Relaxed crystal structures

DyBi2O4Cl (P4/mmm), relaxed in r2SCANh:
{"group": "P4/mmm", "cell": {"a": 3.846, "c": 8.961}, "sites": [["Dy", "1a", 0, 0, 0], ["Bi", "2h", 0.5, 0.5, 0.2767], ["O", "4i", 0, 0.5, 0.1537], ["Cl", "1b", 0, 0, 0.5]]}

DyO(NO3) (Aem2), relaxed in r2SCANh:
{"group": "Aem2", "cell": {"a": 10.051, "b": 5.407, "c": 5.55}, "sites": [["Dy", "4c", 0.1127, 0.25, 0], ["N", "4c", 0.3305, 0.25, 0.3655], ["O", "4a", 0, 0, 0.2412], ["O", "4c", 0.432, 0.25, 0.4734], ["O", "8d", 0.2705, 0.0517, 0.3002]]}

DyO(NO3) (Pcca), relaxed in r2SCANh:
{"group": "Pcca", "cell": {"a": 5.437, "b": 9.432, "c": 5.442}, "sites": [["Dy", "4c", 0, 0.1196, 0.25], ["N", "4c", 0, 0.6523, 0.25], ["O", "4c", 0, 0.5268, 0.25], ["O", "4d", 0.25, 0, 0.0096], ["O", "8f", 0.1407, 0.2756, 0.8913]]}

DyOF (R-3m), relaxed in r2SCANh:
{"group": "R-3m", "cell": {"a": 3.782, "c": 18.812}, "sites": [["Dy", "6c", 0, 0, 0.2417], ["O", "6c", 0, 0, 0.1213], ["F", "6c", 0, 0, 0.3695]]}

Dy(OH)2Br (P21/m), relaxed in r2SCANh:
{"group": "P2_1/m", "cell": {"a": 6.244, "b": 3.667, "c": 6.926, "beta": 106.32}, "sites": [["Dy", "2e", 0.2165, 0.25, 0.3969], ["O", "2e", 0.0456, 0.25, 0.653], ["O", "2e", 0.6057, 0.25, 0.4175], ["H", "2e", 0.1367, 0.25, 0.7911], ["H", "2e", 0.62, 0.25, 0.2824], ["Br", "2e", 0.7252, 0.25, 0.9254]]}

Dy(OH)3 (P63/m), relaxed in r2SCANh:
{"group": "P6_3/m", "cell": {"a": 6.246, "c": 3.522}, "sites": [["Dy", "2c", "1/3", "2/3", 0.25], ["O", "6h", 0.3957, 0.3117, 0.25], ["H", "6h", 0.2768, 0.1385, 0.25]]}

Dy2O2S (P-3m1), relaxed in r2SCANh:
{"group": "P-3m1", "cell": {"a": 3.781, "c": 6.575}, "sites": [["Dy", "2d", "1/3", "2/3", 0.2833], ["O", "2d", "1/3", "2/3", 0.6289], ["S", "1a", 0, 0, 0]]}

DyAsO4 (I41/amd), relaxed in r2SCANh:
{"group": "I4_1/amd", "origin": 2, "cell": {"a": 7.042, "c": 6.271}, "sites": [["Dy", "4a", 0, 0.75, 0.125], ["As", "4b", 0, 0.25, 0.375], ["O", "16h", 0, 0.0686, 0.201]]}
